Relaxed structures: Fm-3m RbF(100) on P63/mmc MoSe2(0001)

3 cells of RbF(100) on 5 of MoSe2(0001), with [001] along [1-100]; the film is strained by +2.6% and −1.3% in the plane and +0.0% along its normal. The learned potential PET-MAD placed the film on the substrate, for up to three pairs of terminations. DFT then relaxed up to 6 Å on each side of the interface, with the rest of the substrate held and the rest of the film rigid, and the same atoms of each slab alone.

The interface (21 F, 20 Mo, 21 Rb and 40 Se atoms), relaxed in r2SCAN+rVV10:
102
Lattice="0 5.733 0 -8.2749 -2.8665 0 0 0 57.6" pbc="T T F"
Se -6.615 -1.911 7.271
Se -8.27 0.955 7.271
Se -4.96 0.955 7.271
Se -1.65 0.955 7.271
Se -3.305 3.822 7.271
Mo -8.272 -0.956 8.925
Mo -4.962 -0.956 8.925
Mo -6.617 1.91 8.925
Mo -3.307 1.91 8.925
Mo -1.652 4.777 8.925
Se -6.617 -1.912 10.574
Se -8.273 0.954 10.574
Se -4.963 0.954 10.574
Se -1.653 0.954 10.574
Se -3.308 3.821 10.574
Se -4.965 -0.956 13.859
Se -6.62 1.911 13.859
Se -3.31 1.911 13.859
Se 0 1.911 13.859
Se -1.655 4.777 13.859
Mo -6.62 -1.911 15.519
Mo -4.965 0.956 15.519
Mo -1.655 0.956 15.519
Mo -3.31 3.822 15.519
Mo 0 3.822 15.519
Se -4.965 -0.956 17.178
Se -6.62 1.911 17.178
Se -3.31 1.911 17.178
Se 0 1.911 17.178
Se -1.655 4.777 17.178
Se -6.62 -1.911 20.422
Se -4.965 0.956 20.422
Se -1.655 0.956 20.422
Se -3.31 3.822 20.422
Se 0 3.822 20.422
Mo -4.965 -0.956 22.082
Mo -6.62 1.911 22.082
Mo -3.31 1.911 22.082
Mo 0 1.911 22.082
Mo -1.655 4.777 22.082
Se -6.62 -1.911 23.741
Se -4.965 0.956 23.741
Se -1.655 0.956 23.741
Se -3.31 3.822 23.741
Se 0 3.822 23.741
Se -4.969 -0.942 26.987
Se -6.625 1.925 26.985
Se -3.313 1.925 26.987
Se -0.005 1.924 26.988
Se -1.659 4.79 26.989
Mo -6.624 -1.898 28.644
Mo -4.969 0.972 28.643
Mo -1.659 0.969 28.644
Mo -3.318 3.834 28.644
Mo -0.002 3.835 28.644
Se -4.973 -0.936 30.299
Se -6.619 1.93 30.3
Se -3.316 1.922 30.303
Se -0.004 1.921 30.302
Se -1.659 4.784 30.297
F -7.238 -2.37 33.559
Rb -7.24 0.493 33.575
F -4.48 0.494 33.565
Rb -1.719 0.515 33.57
Rb -4.481 3.354 33.585
F -1.724 3.362 33.575
Rb -7.249 -2.373 36.344
F -7.244 0.497 36.322
Rb -4.484 0.499 36.344
F -1.728 0.504 36.322
F -4.49 3.364 36.329
Rb -1.73 3.375 36.35
F -7.237 -2.372 39.13
Rb -7.237 0.494 39.13
F -4.478 0.494 39.13
Rb -1.72 0.494 39.13
Rb -4.478 3.361 39.13
F -1.72 3.361 39.13
Rb -7.237 -2.372 41.925
F -7.237 0.494 41.925
Rb -4.478 0.494 41.925
F -1.72 0.494 41.925
F -4.478 3.361 41.925
Rb -1.72 3.361 41.925
F -7.237 -2.372 44.72
Rb -7.237 0.494 44.72
F -4.478 0.494 44.72
Rb -1.72 0.494 44.72
Rb -4.478 3.361 44.72
F -1.72 3.361 44.72
Rb -7.228 -2.363 47.512
F -7.236 0.496 47.542
Rb -4.469 0.503 47.512
F -1.72 0.496 47.542
F -4.478 3.362 47.542
Rb -1.711 3.37 47.512
F -7.239 -2.374 50.26
Rb -7.238 0.495 50.313
F -4.48 0.492 50.26
Rb -1.721 0.495 50.313
Rb -4.479 3.361 50.313
F -1.722 3.359 50.26

The strained slab of Fm-3m RbF(100) alone (21 F and 21 Rb atoms), relaxed in r2SCAN+rVV10:
42
Lattice="0 5.733 0 -8.2749 -2.8665 0 0 0 30.24" pbc="T T F"
Rb -7.234 0.492 6.731
Rb -1.717 0.492 6.731
Rb -4.476 3.359 6.731
F -7.235 -2.375 6.785
F -4.476 0.491 6.785
F -1.718 3.358 6.785
Rb -7.233 -2.375 9.538
F -7.235 0.492 9.508
Rb -4.475 0.492 9.538
F -1.718 0.492 9.508
F -4.476 3.359 9.508
Rb -1.716 3.358 9.538
F -7.232 -2.375 12.327
Rb -7.232 0.491 12.327
F -4.474 0.491 12.327
Rb -1.716 0.491 12.327
Rb -4.474 3.358 12.327
F -1.716 3.358 12.327
Rb -7.232 -2.375 15.122
F -7.232 0.491 15.122
Rb -4.474 0.491 15.122
F -1.716 0.491 15.122
F -4.474 3.358 15.122
Rb -1.716 3.358 15.122
F -7.232 -2.375 17.916
Rb -7.232 0.491 17.916
F -4.474 0.491 17.916
Rb -1.716 0.491 17.916
Rb -4.474 3.358 17.916
F -1.716 3.358 17.916
Rb -7.223 -2.367 20.708
F -7.232 0.492 20.738
Rb -4.465 0.5 20.708
F -1.715 0.492 20.738
F -4.473 3.359 20.738
Rb -1.706 3.366 20.708
F -7.234 -2.378 23.456
Rb -7.233 0.492 23.509
F -4.476 0.489 23.456
Rb -1.717 0.492 23.509
Rb -4.475 3.358 23.509
F -1.717 3.355 23.456
